Relaxed structures: I4/mmm Ca2ZnN2(001) on I-4 Cu2ZnSnS4(001)

5 cells of Ca2ZnN2(001) on 2 of Cu2ZnSnS4(001), with [120] along [110]; the film is strained by −4.2% and −4.2% in the plane and +1.7% along its normal. The learned potential PET-MAD placed the film on the substrate, for up to three pairs of terminations. DFT then relaxed up to 6 Å on each side of the interface, with the rest of the substrate held and the rest of the film rigid, and the same atoms of each slab alone.

The interface (40 Ca, 20 Cu, 40 N, 40 S, 10 Sn and 30 Zn atoms), relaxed in r2SCAN+rVV10:
180
Lattice="5.3958 5.3958 0 -5.3958 5.3958 0 0 0 64.8" pbc="T T F"
Sn -2.011 4.812 6.705
Cu -0.123 2.827 7.624
S 1.45 4.235 7.823
S 3.944 6.588 7.824
S -4.053 4.078 7.925
S -1.204 6.821 7.906
Zn 2.673 2.724 8.995
Cu 0.039 0.102 9.096
Zn 2.616 7.963 9.08
Cu -0.026 5.345 9.157
S 4.023 4.155 10.441
S -1.45 4.073 10.511
S 1.371 6.588 10.53
S -3.949 6.685 10.495
Sn 0.007 2.693 11.837
Sn -0.009 8.102 11.821
Cu -2.689 5.389 11.879
Cu 2.738 5.356 11.873
S -3.968 4.091 13.271
S 1.427 4.091 13.271
S -1.427 6.701 13.271
S 3.968 6.701 13.271
Zn 0 0 14.571
Cu -2.698 2.698 14.571
Cu 2.698 2.698 14.571
Zn 0 5.396 14.571
S 1.305 1.427 15.871
S -1.305 3.968 15.871
S 1.305 6.823 15.871
S -1.305 9.364 15.871
Cu 0 2.698 17.263
Sn -2.698 5.396 17.263
Sn 2.698 5.396 17.263
Cu 0 8.094 17.263
S -1.27 1.393 18.655
S 1.27 4.003 18.655
S -1.27 6.789 18.655
S 1.27 9.399 18.655
Cu 0 0 19.955
Zn -2.698 2.698 19.955
Zn 2.698 2.698 19.955
Cu 0 5.396 19.955
S -1.393 4.125 21.255
S 4.003 4.125 21.255
S -4.003 6.666 21.255
S 1.393 6.666 21.255
Sn 0 2.698 22.648
Cu -2.698 5.396 22.648
Cu 2.698 5.396 22.648
Sn 0 8.094 22.648
S -3.968 4.091 24.04
S 1.427 4.091 24.04
S -1.427 6.701 24.04
S 3.968 6.701 24.04
Zn 0 0 25.34
Cu -2.698 2.698 25.34
Cu 2.698 2.698 25.34
Zn 0 5.396 25.34
S 1.305 1.427 26.64
S -1.305 3.968 26.64
S 1.305 6.823 26.64
S -1.305 9.364 26.64
Cu -0.028 2.672 28.006
Sn -2.75 5.349 28.044
Sn 2.71 5.401 28.025
Cu 0.084 8.184 28.028
S -1.184 6.741 29.293
S -1.29 1.414 29.429
S 1.337 3.906 29.355
S 1.194 9.467 29.558
Cu 0.041 5.343 30.605
Zn -2.488 7.986 30.668
Zn 2.616 7.984 30.751
Cu -0.088 0.111 30.942
S -1.363 4.015 31.971
S 1.42 1.484 32.097
S 3.831 4.163 32.134
S 1.103 6.833 32.072
Sn 1.263 4.322 32.646
Cu -2.441 5.583 33.078
Ca -1.238 3.33 34.708
N 0.998 4.514 34.696
Ca 3.281 5.638 34.708
Ca -0.06 6.809 34.657
Ca 0.886 9.862 34.76
Ca 2.098 2.259 34.85
N -2.191 5.539 35.022
N -0.041 1.278 35.264
N 2.051 7.716 35.253
N -1.232 8.844 35.32
Zn 1.025 4.511 36.617
Zn -2.215 5.542 36.862
Zn 2.067 7.724 37.045
Zn -0.083 1.243 37.056
Zn -1.169 8.819 37.099
N 1.006 4.477 38.432
N -2.239 5.566 38.69
N -0.088 1.249 38.879
N 2.081 7.718 38.872
N -1.16 8.792 38.917
Ca 2.079 2.32 38.989
Ca -1.162 3.403 38.983
Ca -4.397 4.482 39.05
Ca 3.159 5.564 39.019
Ca -0.079 6.643 38.987
Ca -0.08 1.245 41.248
Ca 0.999 4.482 41.248
Ca -2.238 5.561 41.248
Ca 2.078 7.72 41.248
Ca -1.159 8.799 41.248
N 2.079 2.324 41.49
N -1.159 3.403 41.49
N -4.396 4.482 41.49
N 3.158 5.561 41.49
N -0.079 6.64 41.49
Zn 2.078 2.323 43.316
Zn -1.159 3.402 43.316
Zn -4.396 4.481 43.316
Zn 3.158 5.561 43.316
Zn -0.08 6.64 43.316
N 2.079 2.324 45.142
N -1.159 3.403 45.142
N -4.396 4.482 45.142
N 3.158 5.561 45.142
N -0.079 6.641 45.142
Ca -0.08 1.245 45.383
Ca 0.999 4.482 45.383
Ca -2.238 5.561 45.383
Ca 2.078 7.72 45.383
Ca -1.159 8.799 45.383
Ca 2.078 2.324 47.62
Ca -1.159 3.403 47.62
Ca -4.397 4.482 47.62
Ca 3.157 5.561 47.62
Ca -0.08 6.641 47.62
N -0.079 1.245 47.862
N 1 4.482 47.862
N -2.238 5.561 47.862
N 2.079 7.72 47.862
N -1.159 8.799 47.862
Zn -0.08 1.244 49.688
Zn 0.999 4.481 49.688
Zn -2.238 5.561 49.688
Zn 2.078 7.719 49.688
Zn -1.159 8.798 49.688
N -0.08 1.245 51.514
N 1 4.482 51.514
N -2.238 5.562 51.514
N 2.079 7.72 51.514
N -1.159 8.799 51.514
Ca 2.078 2.324 51.755
Ca -1.159 3.403 51.755
Ca -4.396 4.482 51.755
Ca 3.158 5.561 51.755
Ca -0.08 6.64 51.755
Ca -0.08 1.244 53.966
Ca 0.999 4.481 53.966
Ca -2.238 5.561 53.966
Ca 2.078 7.719 53.966
Ca -1.159 8.798 53.966
N 2.079 2.322 54.196
N -1.159 3.401 54.196
N -4.396 4.48 54.196
N 3.158 5.559 54.196
N -0.079 6.639 54.196
Zn 2.078 2.326 56.015
Zn -1.159 3.405 56.015
Zn -4.397 4.485 56.015
Zn 3.157 5.564 56.015
Zn -0.08 6.643 56.015
N 2.076 2.329 57.839
N -1.161 3.408 57.839
N -4.399 4.487 57.839
N 3.155 5.566 57.839
N -0.082 6.646 57.839
Ca -0.081 1.25 58.142
Ca 0.998 4.487 58.142
Ca -2.239 5.566 58.142
Ca 2.077 7.725 58.142
Ca -1.16 8.804 58.142

The strained slab of I4/mmm Ca2ZnN2(001) alone (40 Ca, 40 N and 20 Zn atoms), relaxed in r2SCAN+rVV10:
100
Lattice="5.3958 5.3958 0 -5.3958 5.3958 0 0 0 38.4" pbc="T T F"
Ca 2.075 2.327 7.569
Ca -1.162 3.406 7.569
Ca -4.4 4.485 7.569
Ca 3.154 5.564 7.569
Ca -0.083 6.643 7.569
N -0.084 1.248 7.841
N 0.996 4.485 7.841
N -2.242 5.565 7.84
N 2.075 7.723 7.84
N -1.163 8.802 7.84
Zn -0.082 1.244 9.667
Zn 0.998 4.482 9.667
Zn -2.24 5.561 9.667
Zn 2.077 7.72 9.667
Zn -1.161 8.799 9.667
N -0.08 1.241 11.49
N 0.999 4.479 11.49
N -2.239 5.558 11.49
N 2.078 7.716 11.49
N -1.159 8.795 11.49
Ca 2.078 2.321 11.737
Ca -1.16 3.4 11.737
Ca -4.397 4.479 11.736
Ca 3.157 5.558 11.737
Ca -0.08 6.637 11.737
Ca -0.08 1.241 13.947
Ca 0.999 4.479 13.947
Ca -2.238 5.558 13.947
Ca 2.078 7.716 13.947
Ca -1.159 8.795 13.947
N 2.079 2.32 14.189
N -1.159 3.399 14.189
N -4.396 4.478 14.189
N 3.158 5.558 14.189
N -0.08 6.637 14.189
Zn 2.078 2.319 16.015
Zn -1.159 3.399 16.015
Zn -4.397 4.478 16.015
Zn 3.157 5.557 16.015
Zn -0.08 6.636 16.015
N 2.079 2.32 17.841
N -1.159 3.4 17.841
N -4.396 4.479 17.841
N 3.158 5.558 17.841
N -0.08 6.637 17.841
Ca -0.08 1.241 18.081
Ca 0.999 4.478 18.081
Ca -2.238 5.558 18.081
Ca 2.078 7.716 18.081
Ca -1.159 8.795 18.081
Ca 2.078 2.32 20.319
Ca -1.159 3.399 20.319
Ca -4.397 4.479 20.319
Ca 3.157 5.558 20.319
Ca -0.08 6.637 20.319
N -0.08 1.241 20.561
N 1 4.478 20.561
N -2.238 5.558 20.561
N 2.079 7.716 20.561
N -1.159 8.795 20.561
Zn -0.08 1.24 22.387
Zn 0.999 4.478 22.387
Zn -2.238 5.557 22.387
Zn 2.078 7.715 22.387
Zn -1.159 8.794 22.387
N -0.08 1.241 24.213
N 1 4.479 24.213
N -2.238 5.558 24.213
N 2.079 7.716 24.213
N -1.159 8.795 24.213
Ca 2.078 2.32 24.453
Ca -1.159 3.399 24.453
Ca -4.397 4.478 24.453
Ca 3.157 5.558 24.453
Ca -0.08 6.637 24.453
Ca -0.08 1.24 26.664
Ca 0.999 4.478 26.664
Ca -2.238 5.557 26.664
Ca 2.078 7.715 26.664
Ca -1.159 8.794 26.664
N 2.079 2.318 26.894
N -1.159 3.397 26.894
N -4.396 4.477 26.894
N 3.158 5.556 26.894
N -0.079 6.635 26.894
Zn 2.078 2.323 28.714
Zn -1.159 3.402 28.714
Zn -4.397 4.481 28.714
Zn 3.157 5.56 28.714
Zn -0.08 6.639 28.714
N 2.076 2.325 30.538
N -1.161 3.404 30.538
N -4.399 4.484 30.538
N 3.155 5.563 30.538
N -0.082 6.642 30.538
Ca -0.081 1.246 30.84
Ca 0.998 4.483 30.84
Ca -2.239 5.563 30.84
Ca 2.077 7.721 30.84
Ca -1.16 8.8 30.84

The interface (40 Ca, 20 Cu, 40 N, 40 S, 10 Sn and 30 Zn atoms), relaxed in r2SCAN+rVV10:
180
Lattice="5.3958 5.3958 0 -5.3958 5.3958 0 0 0 64.8" pbc="T T F"
Cu 2.668 2.717 6.822
Zn 0.033 10.752 6.995
S -1.291 3.991 7.383
S 1.276 6.786 7.378
S 1.306 1.464 7.778
S -1.312 9.31 7.774
Cu -0.228 2.874 8.995
Sn -2.445 5.202 8.97
Sn 2.458 5.595 8.96
Cu 0.237 7.917 8.992
S -1.304 1.371 10.366
S 1.247 4.002 10.364
S -1.238 6.794 10.37
S 1.303 9.428 10.362
Zn 2.698 2.699 11.643
Zn -2.701 2.701 11.672
Cu 0.001 5.392 11.687
Cu 5.391 5.397 11.655
S -1.393 4.125 12.963
S 4.003 4.125 12.963
S -4.003 6.666 12.963
S 1.393 6.666 12.963
Sn 0 2.698 14.355
Cu -2.698 5.396 14.355
Cu 2.698 5.396 14.355
Sn 0 8.094 14.355
S -3.968 4.091 15.748
S 1.427 4.091 15.748
S -1.427 6.701 15.748
S 3.968 6.701 15.748
Zn 0 0 17.047
Cu -2.698 2.698 17.047
Cu 2.698 2.698 17.047
Zn 0 5.396 17.047
S 1.305 1.427 18.347
S -1.305 3.968 18.347
S 1.305 6.823 18.347
S -1.305 9.364 18.347
Cu 0 2.698 19.74
Sn -2.698 5.396 19.74
Sn 2.698 5.396 19.74
Cu 0 8.094 19.74
S -1.27 1.393 21.132
S 1.27 4.003 21.132
S -1.27 6.789 21.132
S 1.27 9.399 21.132
Cu 0 0 22.432
Zn -2.698 2.698 22.432
Zn 2.698 2.698 22.432
Cu 0 5.396 22.432
S -1.393 4.125 23.732
S 4.003 4.125 23.732
S -4.003 6.666 23.732
S 1.393 6.666 23.732
Sn 0 2.698 25.124
Cu -2.698 5.396 25.124
Cu 2.698 5.396 25.124
Sn 0 8.094 25.124
S -3.968 4.091 26.516
S 1.427 4.091 26.516
S -1.427 6.701 26.516
S 3.968 6.701 26.516
Cu 2.695 2.696 27.814
Zn -5.374 5.404 27.826
Zn -0.018 5.369 27.816
Cu 2.682 8.085 27.813
S 1.288 1.466 29.124
S -1.342 3.957 29.127
S 1.308 6.786 29.095
S -1.273 9.336 29.09
Sn 2.65 5.288 30.482
Sn -2.587 5.53 30.514
Cu 0.057 8.089 30.514
Cu -0.147 2.637 30.553
S 1.486 3.639 31.8
S -4.333 4.374 31.75
S -0.988 6.671 31.98
S 3.797 6.855 31.965
Zn 1.939 8.001 32.846
Cu 0.505 5.277 32.963
Ca 1.809 2.835 34.582
Ca -4.708 5.075 34.566
Ca -1.426 3.95 34.697
Ca 3.014 6.008 34.679
Ca -0.535 7.198 34.742
N 1.776 8.227 34.732
N 0.74 5.048 34.882
N -0.356 1.843 35.103
N -2.582 6.021 35.126
N -1.428 9.324 35.121
Zn 1.784 8.186 36.606
Zn 0.729 5.037 36.727
Zn -0.332 1.776 36.901
Zn -2.573 6.051 36.92
Zn -1.438 9.314 36.918
N 1.799 8.22 38.419
N 0.717 4.977 38.548
N -0.362 1.736 38.724
N -2.515 6.06 38.74
N -1.439 9.298 38.736
Ca 1.798 2.822 38.912
Ca -1.438 3.901 38.868
Ca -4.679 4.982 38.898
Ca 2.882 6.06 38.879
Ca -0.367 7.137 38.88
Ca -0.36 1.742 41.114
Ca 0.719 4.979 41.114
Ca -2.518 6.059 41.114
Ca 1.798 8.217 41.114
Ca -1.439 9.296 41.114
N 1.799 2.821 41.356
N -1.439 3.9 41.356
N -4.676 4.979 41.356
N 2.878 6.058 41.356
N -0.36 7.138 41.356
Zn 1.798 2.82 43.182
Zn -1.439 3.9 43.182
Zn -4.676 4.979 43.182
Zn 2.878 6.058 43.182
Zn -0.36 7.137 43.182
N 1.799 2.821 45.008
N -1.439 3.9 45.008
N -4.676 4.979 45.008
N 2.878 6.059 45.008
N -0.359 7.138 45.008
Ca -0.36 1.742 45.248
Ca 0.719 4.979 45.248
Ca -2.518 6.058 45.248
Ca 1.798 8.217 45.248
Ca -1.439 9.296 45.248
Ca 1.798 2.821 47.486
Ca -1.439 3.9 47.486
Ca -4.677 4.979 47.486
Ca 2.878 6.059 47.486
Ca -0.36 7.138 47.486
N -0.359 1.742 47.728
N 0.72 4.979 47.728
N -2.518 6.058 47.728
N 1.799 8.217 47.728
N -1.439 9.296 47.728
Zn -0.36 1.741 49.554
Zn 0.719 4.979 49.554
Zn -2.518 6.058 49.554
Zn 1.798 8.216 49.554
Zn -1.439 9.295 49.554
N -0.359 1.742 51.38
N 0.72 4.979 51.38
N -2.518 6.059 51.38
N 1.799 8.217 51.38
N -1.439 9.296 51.38
Ca 1.798 2.821 51.62
Ca -1.439 3.9 51.62
Ca -4.676 4.979 51.62
Ca 2.878 6.058 51.62
Ca -0.36 7.138 51.62
Ca -0.36 1.741 53.831
Ca 0.719 4.979 53.831
Ca -2.518 6.058 53.831
Ca 1.798 8.216 53.831
Ca -1.439 9.295 53.831
N 1.799 2.819 54.061
N -1.438 3.898 54.061
N -4.676 4.977 54.061
N 2.878 6.057 54.061
N -0.359 7.136 54.061
Zn 1.798 2.823 55.881
Zn -1.439 3.903 55.881
Zn -4.677 4.982 55.881
Zn 2.877 6.061 55.881
Zn -0.36 7.14 55.881
N 1.796 2.826 57.705
N -1.441 3.905 57.705
N -4.679 4.984 57.705
N 2.875 6.064 57.705
N -0.362 7.143 57.705
Ca -0.361 1.747 58.008
Ca 0.718 4.984 58.008
Ca -2.519 6.064 58.008
Ca 1.798 8.222 58.008
Ca -1.44 9.301 58.008
